Relaxed structures: F-43m GaSb(110) on R-3 ScCl3(0001)

5 cells of GaSb(110) on 4 of ScCl3(0001), with [001] along [1-210]; the film is strained by +3.9% and +1.8% in the plane and −1.6% along its normal. The learned potential PET-MAD placed the film on the substrate, for up to three pairs of terminations. DFT then relaxed up to 6 Å on each side of the interface, with the rest of the substrate held and the rest of the film rigid, and the same atoms of each slab alone.

The interface (96 Cl, 55 Ga, 55 Sb and 32 Sc atoms), relaxed in r2SCAN+rVV10:
238
Lattice="6.3481 0 0 0 21.9905 0 0 0 60.48" pbc="T T F"
Cl 4.307 0.133 7.527
Cl 1.132 1.699 7.527
Cl 4.08 3.666 7.527
Cl 1.133 5.631 7.527
Cl 4.306 7.197 7.527
Cl 0.906 9.164 7.527
Cl 4.307 11.129 7.527
Cl 1.132 12.695 7.527
Cl 4.08 14.662 7.527
Cl 1.133 16.626 7.527
Cl 4.306 18.192 7.527
Cl 0.906 20.159 7.527
Sc 6.345 0.001 8.944
Sc 3.171 1.834 8.945
Sc 3.171 5.498 8.944
Sc 6.345 7.332 8.945
Sc 6.345 10.996 8.944
Sc 3.171 12.83 8.945
Sc 3.171 16.494 8.944
Sc 6.345 18.327 8.945
Cl 2.043 0.128 10.355
Cl 5.213 1.708 10.358
Cl 2.257 3.662 10.356
Cl 5.218 5.625 10.355
Cl 2.039 7.205 10.358
Cl 5.431 9.159 10.356
Cl 2.043 11.123 10.355
Cl 5.213 12.703 10.358
Cl 2.257 14.657 10.356
Cl 5.218 16.62 10.355
Cl 2.039 18.2 10.358
Cl 5.431 20.155 10.356
Cl 0.92 1.835 13.427
Cl 4.303 3.783 13.427
Cl 1.125 5.378 13.427
Cl 4.094 7.332 13.427
Cl 1.128 9.281 13.427
Cl 4.299 10.875 13.427
Cl 0.92 12.83 13.427
Cl 4.303 14.779 13.427
Cl 1.125 16.373 13.427
Cl 4.094 18.327 13.427
Cl 1.128 20.276 13.427
Cl 4.299 21.87 13.427
Sc 0 0 14.84
Sc 0 3.665 14.841
Sc 3.174 5.498 14.84
Sc 3.174 9.163 14.841
Sc 0 10.995 14.84
Sc 0 14.66 14.841
Sc 3.174 16.493 14.84
Sc 3.174 20.158 14.841
Cl 5.428 1.831 16.254
Cl 2.049 3.785 16.254
Cl 5.22 5.379 16.254
Cl 2.254 7.328 16.254
Cl 5.223 9.283 16.254
Cl 2.046 10.877 16.254
Cl 5.428 12.826 16.254
Cl 2.049 14.78 16.254
Cl 5.22 16.375 16.254
Cl 2.254 18.323 16.254
Cl 5.223 20.278 16.254
Cl 2.046 21.872 16.254
Cl 4.094 0.002 19.296
Cl 1.128 1.951 19.296
Cl 4.299 3.545 19.296
Cl 0.92 5.5 19.296
Cl 4.303 7.448 19.296
Cl 1.125 9.043 19.296
Cl 4.094 10.997 19.296
Cl 1.128 12.946 19.296
Cl 4.299 14.54 19.296
Cl 0.92 16.495 19.296
Cl 4.303 18.444 19.296
Cl 1.125 20.038 19.296
Sc 3.174 1.833 20.71
Sc 0 3.665 20.709
Sc 0 7.33 20.71
Sc 3.174 9.163 20.709
Sc 3.174 12.828 20.71
Sc 0 14.66 20.709
Sc 0 18.325 20.71
Sc 3.174 20.158 20.709
Cl 2.254 -0.002 22.124
Cl 5.223 1.953 22.124
Cl 2.046 3.547 22.124
Cl 5.428 5.496 22.124
Cl 2.049 7.45 22.124
Cl 5.22 9.044 22.124
Cl 2.254 10.993 22.124
Cl 5.223 12.948 22.124
Cl 2.046 14.542 22.124
Cl 5.428 16.491 22.124
Cl 2.049 18.446 22.124
Cl 5.22 20.04 22.124
Cl 1.177 12.698 25.144
Cl 4.114 14.658 25.142
Cl 1.191 16.615 25.142
Cl 4.263 0.099 25.187
Cl 1.085 1.695 25.158
Cl 4.071 3.663 25.18
Cl 1.083 5.626 25.158
Cl 4.256 7.222 25.183
Cl 0.922 9.138 25.163
Cl 4.339 11.109 25.158
Cl 4.344 18.202 25.16
Cl 0.932 20.18 25.162
Sc 3.127 1.829 26.577
Sc 3.123 5.495 26.577
Sc 6.309 7.33 26.585
Sc 0.047 10.996 26.558
Sc 3.215 12.825 26.565
Sc 3.223 16.488 26.572
Sc 0.058 18.318 26.553
Sc 6.315 21.983 26.587
Cl 2.169 3.662 27.943
Cl 5.292 12.738 27.934
Cl 5.304 16.575 27.932
Cl 1.983 0.164 28.021
Cl 5.157 1.677 28.017
Cl 5.154 5.643 28.016
Cl 1.978 7.164 28.016
Cl 5.463 9.195 28.005
Cl 2.083 11.118 27.978
Cl 2.333 14.655 28
Cl 2.089 18.193 27.984
Cl 5.472 20.115 28
Sb 3.888 3.549 31.309
Sb 3.877 7.949 31.296
Sb 3.86 12.347 31.313
Sb 3.855 16.744 31.312
Sb 3.869 21.14 31.291
Ga 5.165 1.343 32.024
Ga 5.167 5.753 32.027
Ga 5.16 10.15 32.024
Ga 5.15 14.547 32.033
Ga 5.157 18.941 32.02
Sb 0.904 1.35 33.621
Ga 2.454 3.552 33.562
Sb 0.906 5.753 33.623
Ga 2.458 7.951 33.56
Sb 0.9 10.148 33.622
Ga 2.449 12.348 33.576
Sb 0.896 14.547 33.624
Ga 2.446 16.747 33.576
Sb 0.896 18.946 33.621
Ga 2.455 21.143 33.559
Ga 5.587 1.351 35.741
Sb 4.022 3.55 35.731
Ga 5.587 5.75 35.741
Sb 4.022 7.949 35.732
Ga 5.587 10.147 35.743
Sb 4.022 12.346 35.737
Ga 5.584 14.546 35.745
Sb 4.021 16.746 35.736
Ga 5.585 18.945 35.743
Sb 4.021 21.143 35.73
Sb 0.855 1.351 37.863
Ga 2.415 3.55 37.863
Sb 0.855 5.749 37.863
Ga 2.415 7.949 37.863
Sb 0.855 10.147 37.863
Ga 2.415 12.347 37.863
Sb 0.855 14.545 37.863
Ga 2.415 16.745 37.863
Sb 0.855 18.943 37.863
Ga 2.415 21.143 37.863
Ga 5.589 1.351 39.989
Sb 4.029 3.55 39.989
Ga 5.589 5.749 39.989
Sb 4.029 7.948 39.989
Ga 5.589 10.148 39.989
Sb 4.029 12.346 39.989
Ga 5.589 14.546 39.989
Sb 4.029 16.744 39.989
Ga 5.589 18.944 39.989
Sb 4.029 21.142 39.989
Sb 0.855 1.351 42.115
Ga 2.415 3.55 42.115
Sb 0.855 5.749 42.115
Ga 2.415 7.949 42.115
Sb 0.855 10.147 42.115
Ga 2.415 12.347 42.115
Sb 0.855 14.545 42.115
Ga 2.415 16.745 42.115
Sb 0.855 18.943 42.115
Ga 2.415 21.143 42.115
Ga 5.589 1.351 44.241
Sb 4.029 3.55 44.241
Ga 5.589 5.749 44.241
Sb 4.029 7.948 44.241
Ga 5.589 10.148 44.241
Sb 4.029 12.346 44.241
Ga 5.589 14.546 44.241
Sb 4.029 16.744 44.241
Ga 5.589 18.944 44.241
Sb 4.029 21.142 44.241
Sb 0.855 1.351 46.367
Ga 2.415 3.55 46.367
Sb 0.855 5.749 46.367
Ga 2.415 7.949 46.367
Sb 0.855 10.147 46.367
Ga 2.415 12.347 46.367
Sb 0.855 14.545 46.367
Ga 2.415 16.745 46.367
Sb 0.855 18.943 46.367
Ga 2.415 21.143 46.367
Ga 5.581 1.359 48.489
Sb 4.012 3.557 48.502
Ga 5.581 5.757 48.489
Sb 4.012 7.955 48.502
Ga 5.581 10.155 48.489
Sb 4.012 12.353 48.502
Ga 5.581 14.553 48.489
Sb 4.012 16.751 48.502
Ga 5.581 18.951 48.489
Sb 4.012 21.149 48.502
Sb 0.886 1.364 50.602
Sb 0.886 5.762 50.602
Sb 0.886 10.16 50.602
Sb 0.886 14.558 50.602
Sb 0.886 18.956 50.602
Ga 2.44 3.563 50.691
Ga 2.44 7.961 50.691
Ga 2.44 12.359 50.691
Ga 2.44 16.757 50.691
Ga 2.44 21.155 50.691
Ga 5.144 1.36 52.2
Ga 5.144 5.758 52.2
Ga 5.144 10.156 52.2
Ga 5.144 14.554 52.2
Ga 5.144 18.953 52.2
Sb 3.863 3.56 52.954
Sb 3.863 7.958 52.954
Sb 3.863 12.356 52.954
Sb 3.863 16.754 52.954
Sb 3.863 21.152 52.954

The strained slab of F-43m GaSb(110) alone (55 Ga and 55 Sb atoms), relaxed in r2SCAN+rVV10:
110
Lattice="6.3481 0 0 0 21.9905 0 0 0 35.84" pbc="T T F"
Sb 3.87 3.542 7.08
Sb 3.871 7.94 7.081
Sb 3.871 12.338 7.082
Sb 3.87 16.737 7.081
Sb 3.871 21.134 7.082
Ga 5.152 1.344 7.834
Ga 5.152 5.741 7.834
Ga 5.152 10.139 7.834
Ga 5.151 14.538 7.835
Ga 5.152 18.936 7.833
Ga 2.449 3.548 9.346
Ga 2.449 7.946 9.346
Ga 2.449 12.345 9.346
Ga 2.449 16.743 9.346
Ga 2.449 21.141 9.346
Sb 0.892 1.349 9.434
Sb 0.892 5.748 9.434
Sb 0.892 10.146 9.434
Sb 0.892 14.544 9.435
Sb 0.892 18.942 9.434
Ga 5.588 1.349 11.549
Sb 4.021 3.549 11.534
Ga 5.588 5.747 11.549
Sb 4.021 7.947 11.534
Ga 5.588 10.145 11.549
Sb 4.021 12.345 11.534
Ga 5.588 14.543 11.549
Sb 4.021 16.744 11.534
Ga 5.588 18.941 11.549
Sb 4.021 21.142 11.534
Sb 0.861 1.347 13.669
Ga 2.421 3.547 13.669
Sb 0.861 5.745 13.669
Ga 2.421 7.945 13.669
Sb 0.861 10.143 13.669
Ga 2.421 12.343 13.669
Sb 0.861 14.541 13.669
Ga 2.421 16.741 13.669
Sb 0.861 18.939 13.669
Ga 2.421 21.139 13.669
Ga 5.595 1.348 15.795
Sb 4.035 3.546 15.795
Ga 5.595 5.746 15.795
Sb 4.035 7.944 15.795
Ga 5.595 10.144 15.795
Sb 4.035 12.342 15.795
Ga 5.595 14.542 15.795
Sb 4.035 16.74 15.795
Ga 5.595 18.94 15.795
Sb 4.035 21.138 15.795
Sb 0.861 1.347 17.921
Ga 2.421 3.547 17.921
Sb 0.861 5.745 17.921
Ga 2.421 7.945 17.921
Sb 0.861 10.143 17.921
Ga 2.421 12.343 17.921
Sb 0.861 14.541 17.921
Ga 2.421 16.741 17.921
Sb 0.861 18.939 17.921
Ga 2.421 21.139 17.921
Ga 5.595 1.348 20.047
Sb 4.035 3.546 20.047
Ga 5.595 5.746 20.047
Sb 4.035 7.944 20.047
Ga 5.595 10.144 20.047
Sb 4.035 12.342 20.047
Ga 5.595 14.542 20.047
Sb 4.035 16.74 20.047
Ga 5.595 18.94 20.047
Sb 4.035 21.138 20.047
Sb 0.861 1.347 22.173
Ga 2.421 3.547 22.173
Sb 0.861 5.745 22.173
Ga 2.421 7.945 22.173
Sb 0.861 10.143 22.173
Ga 2.421 12.343 22.173
Sb 0.861 14.541 22.173
Ga 2.421 16.741 22.173
Sb 0.861 18.939 22.173
Ga 2.421 21.139 22.173
Ga 5.587 1.355 24.295
Sb 4.018 3.553 24.308
Ga 5.587 5.753 24.295
Sb 4.018 7.952 24.308
Ga 5.587 10.151 24.295
Sb 4.018 12.35 24.308
Ga 5.587 14.549 24.295
Sb 4.018 16.748 24.308
Ga 5.587 18.947 24.295
Sb 4.018 21.146 24.308
Sb 0.892 1.36 26.408
Sb 0.892 5.758 26.408
Sb 0.892 10.156 26.408
Sb 0.892 14.554 26.408
Sb 0.892 18.953 26.408
Ga 2.447 3.56 26.497
Ga 2.447 7.958 26.497
Ga 2.447 12.356 26.497
Ga 2.447 16.754 26.497
Ga 2.447 21.152 26.497
Ga 5.15 1.357 28.006
Ga 5.15 5.755 28.006
Ga 5.15 10.153 28.006
Ga 5.15 14.551 28.006
Ga 5.15 18.949 28.006
Sb 3.869 3.556 28.76
Sb 3.869 7.954 28.76
Sb 3.869 12.352 28.76
Sb 3.869 16.75 28.76
Sb 3.869 21.148 28.76
